Relaxed structures from a DFT study of TiNF adsorbed on N/Ti-terminated TiN(100)

They can include metastable forms and reference structures, such as a clean host or a free molecule. Learned potentials proposed many of the starting structures, and made any amorphous part.

A slab (FN49Ti49, net moment 0.2 μB), relaxed in rev-vdW-DF2 with the first 48 atoms held:
99
Lattice="10.7848 0 0 -4.148 9.9552 0 0 0 22.5" pbc="T T F"
N 0.01 0 6
Ti 2.084 0.415 6
N 4.158 0.83 6
Ti 6.232 1.244 6
N 8.306 1.659 6
Ti -0.405 2.074 6
N 1.669 2.489 6
Ti 3.743 2.904 6
N 5.817 3.318 6
Ti 7.891 3.733 6
N -0.82 4.148 6
Ti 1.254 4.563 6
N 3.328 4.978 6
Ti 5.402 5.392 6
N 7.476 5.807 6
Ti -1.234 6.222 6
N 0.84 6.637 6
Ti 2.914 7.052 6
N 4.988 7.466 6
Ti 7.062 7.881 6
N -1.649 8.296 6
Ti 0.425 8.711 6
N 2.499 9.126 6
Ti 4.573 9.54 6
Ti 0.01 0 8.115
N 2.084 0.415 8.115
Ti 4.158 0.83 8.115
N 6.232 1.244 8.115
Ti 8.306 1.659 8.115
N -0.405 2.074 8.115
Ti 1.669 2.489 8.115
N 3.743 2.904 8.115
Ti 5.817 3.318 8.115
N 7.891 3.733 8.115
Ti -0.82 4.148 8.115
N 1.254 4.563 8.115
Ti 3.328 4.978 8.115
N 5.402 5.392 8.115
Ti 7.476 5.807 8.115
N -1.234 6.222 8.115
Ti 0.84 6.637 8.115
N 2.914 7.052 8.115
Ti 4.988 7.466 8.115
N 7.062 7.881 8.115
Ti -1.649 8.296 8.115
N 0.425 8.711 8.115
Ti 2.499 9.126 8.115
N 4.573 9.54 8.115
Ti 2.081 0.411 10.211
N 4.154 0.833 10.241
Ti 6.231 1.258 10.219
N 8.304 1.663 10.239
Ti -0.413 2.074 10.211
N 1.668 2.488 10.24
Ti 3.746 2.946 10.22
N 5.815 3.32 10.245
Ti 7.867 3.749 10.229
N -0.814 4.148 10.246
Ti 1.293 4.572 10.215
Ti -1.249 6.218 10.222
N 0.842 6.635 10.24
Ti 2.935 7.012 10.22
N 4.987 7.467 10.247
Ti 7.054 7.862 10.23
N -1.65 8.295 10.237
Ti 0.427 8.701 10.208
N 2.496 9.119 10.242
Ti 4.572 9.534 10.223
N -4.139 9.954 10.239
N 3.333 4.979 10.265
Ti 5.383 5.388 10.291
N 7.47 5.805 10.264
Ti 0.022 0.012 12.231
Ti 4.138 0.805 12.226
Ti 8.319 1.653 12.232
Ti 1.665 2.477 12.23
Ti -0.82 4.126 12.231
Ti 0.826 6.646 12.228
Ti -1.649 8.312 12.229
Ti 2.475 9.14 12.229
N 3.725 2.866 12.331
Ti 5.826 3.219 12.281
Ti 7.595 5.835 12.341
N 2.889 7.078 12.331
Ti 4.961 7.564 12.28
N 2.082 0.416 12.378
N 6.225 1.232 12.392
N -0.406 2.074 12.378
N 7.902 3.719 12.362
N 1.232 4.553 12.366
N 5.405 5.394 12.38
N -1.21 6.225 12.379
N 7.067 7.902 12.361
N 0.424 8.711 12.374
N 4.567 9.55 12.393
Ti 3.26 4.965 12.683
Ti 5.446 5.379 14.284
N 3.674 5.046 14.445
F 7.385 5.796 14.467

A slab (FN49Ti49, net moment 0.6 μB), relaxed in rev-vdW-DF2 with the first 48 atoms held:
99
Lattice="10.7848 0 0 -4.148 9.9552 0 0 0 22.5" pbc="T T F"
N 0.01 0 6
Ti 2.084 0.415 6
N 4.158 0.83 6
Ti 6.232 1.244 6
N 8.306 1.659 6
Ti -0.405 2.074 6
N 1.669 2.489 6
Ti 3.743 2.904 6
N 5.817 3.318 6
Ti 7.891 3.733 6
N -0.82 4.148 6
Ti 1.254 4.563 6
N 3.328 4.978 6
Ti 5.402 5.392 6
N 7.476 5.807 6
Ti -1.234 6.222 6
N 0.84 6.637 6
Ti 2.914 7.052 6
N 4.988 7.466 6
Ti 7.062 7.881 6
N -1.649 8.296 6
Ti 0.425 8.711 6
N 2.499 9.126 6
Ti 4.573 9.54 6
Ti 0.01 0 8.115
N 2.084 0.415 8.115
Ti 4.158 0.83 8.115
N 6.232 1.244 8.115
Ti 8.306 1.659 8.115
N -0.405 2.074 8.115
Ti 1.669 2.489 8.115
N 3.743 2.904 8.115
Ti 5.817 3.318 8.115
N 7.891 3.733 8.115
Ti -0.82 4.148 8.115
N 1.254 4.563 8.115
Ti 3.328 4.978 8.115
N 5.402 5.392 8.115
Ti 7.476 5.807 8.115
N -1.234 6.222 8.115
Ti 0.84 6.637 8.115
N 2.914 7.052 8.115
Ti 4.988 7.466 8.115
N 7.062 7.881 8.115
Ti -1.649 8.296 8.115
N 0.425 8.711 8.115
Ti 2.499 9.126 8.115
N 4.573 9.54 8.115
N 0.012 0.001 10.242
Ti 2.099 0.452 10.228
Ti 6.204 1.244 10.224
N 8.309 1.659 10.243
Ti -0.371 2.086 10.214
Ti 7.887 3.736 10.216
N -0.818 4.148 10.238
Ti 1.269 4.528 10.215
Ti 5.398 5.393 10.22
N 7.476 5.808 10.234
Ti -1.235 6.213 10.208
N 0.839 6.636 10.242
Ti 2.918 7.049 10.217
N 4.987 7.469 10.237
Ti 7.059 7.878 10.212
N -1.651 8.3 10.241
Ti 0.425 8.739 10.226
N 2.499 9.127 10.237
Ti 4.566 9.537 10.212
N 4.157 0.828 10.251
N 1.669 2.49 10.279
Ti 3.721 2.882 10.325
N 5.809 3.317 10.252
N 3.328 4.973 10.259
Ti 8.31 1.647 12.225
Ti -0.837 4.166 12.229
Ti 7.477 5.824 12.228
Ti 0.825 6.649 12.224
Ti 5.001 7.474 12.232
Ti -1.664 8.277 12.226
Ti 2.518 9.118 12.229
Ti -4.142 9.941 12.231
N 2.066 0.382 12.333
Ti 4.186 0.736 12.329
Ti 5.897 3.354 12.255
N 1.233 4.597 12.323
Ti 3.325 5.056 12.278
N 6.253 1.244 12.356
N -0.435 2.069 12.364
N 7.896 3.739 12.388
N 5.416 5.409 12.372
N -1.235 6.225 12.375
N 2.917 7.054 12.387
N 7.062 7.885 12.38
N 0.428 8.685 12.368
N 4.574 9.543 12.379
Ti 1.57 2.493 12.544
N 3.755 2.897 12.456
N 1.873 2.613 14.42
Ti 3.596 2.675 14.39
F 4.274 0.875 14.483

A slab (FN49Ti49, net moment 0.3 μB), relaxed in rev-vdW-DF2 with the first 48 atoms held:
99
Lattice="10.7848 0 0 -4.148 9.9552 0 0 0 22.5" pbc="T T F"
N 0.01 0 6
Ti 2.084 0.415 6
N 4.158 0.83 6
Ti 6.232 1.244 6
N 8.306 1.659 6
Ti -0.405 2.074 6
N 1.669 2.489 6
Ti 3.743 2.904 6
N 5.817 3.318 6
Ti 7.891 3.733 6
N -0.82 4.148 6
Ti 1.254 4.563 6
N 3.328 4.978 6
Ti 5.402 5.392 6
N 7.476 5.807 6
Ti -1.234 6.222 6
N 0.84 6.637 6
Ti 2.914 7.052 6
N 4.988 7.466 6
Ti 7.062 7.881 6
N -1.649 8.296 6
Ti 0.425 8.711 6
N 2.499 9.126 6
Ti 4.573 9.54 6
Ti 0.01 0 8.115
N 2.084 0.415 8.115
Ti 4.158 0.83 8.115
N 6.232 1.244 8.115
Ti 8.306 1.659 8.115
N -0.405 2.074 8.115
Ti 1.669 2.489 8.115
N 3.743 2.904 8.115
Ti 5.817 3.318 8.115
N 7.891 3.733 8.115
Ti -0.82 4.148 8.115
N 1.254 4.563 8.115
Ti 3.328 4.978 8.115
N 5.402 5.392 8.115
Ti 7.476 5.807 8.115
N -1.234 6.222 8.115
Ti 0.84 6.637 8.115
N 2.914 7.052 8.115
Ti 4.988 7.466 8.115
N 7.062 7.881 8.115
Ti -1.649 8.296 8.115
N 0.425 8.711 8.115
Ti 2.499 9.126 8.115
N 4.573 9.54 8.115
N 0.009 0 10.247
N 4.156 0.831 10.245
Ti 6.218 1.239 10.218
N 8.311 1.665 10.242
Ti -0.359 2.071 10.22
Ti 3.704 2.884 10.219
N 5.813 3.321 10.241
Ti 7.902 3.736 10.208
N -0.817 4.147 10.239
Ti 1.26 4.523 10.215
N 3.328 4.979 10.24
Ti 5.405 5.398 10.211
N 7.477 5.808 10.237
Ti -1.237 6.236 10.222
N 0.842 6.632 10.246
Ti 2.911 7.06 10.211
N 4.989 7.468 10.239
Ti 7.076 7.894 10.23
Ti 0.402 8.728 10.229
N 2.495 9.126 10.239
Ti 4.577 9.543 10.222
Ti 2.082 0.436 10.29
N 1.669 2.484 10.265
N -1.65 8.302 10.265
Ti 8.285 1.675 12.228
Ti 5.832 3.346 12.226
Ti -0.833 4.157 12.228
Ti 3.338 4.986 12.229
Ti 7.462 5.8 12.23
Ti 0.86 6.645 12.231
Ti 4.981 7.45 12.231
Ti 2.51 9.116 12.232
Ti 4.252 0.859 12.281
N -0.438 2.086 12.332
N 3.771 2.935 12.331
Ti -1.629 8.176 12.341
Ti 6.548 9.943 12.278
N 2.084 0.412 12.381
N 6.241 1.256 12.391
N 7.891 3.733 12.374
N 1.255 4.587 12.366
N 5.401 5.393 12.378
N -1.227 6.199 12.379
N 2.913 7.052 12.379
N 7.045 7.868 12.362
N 0.443 8.706 12.363
N 4.562 9.543 12.392
Ti 1.655 2.557 12.683
Ti 2.115 0.381 14.285
N 1.74 2.144 14.446
F -1.673 8.386 14.468
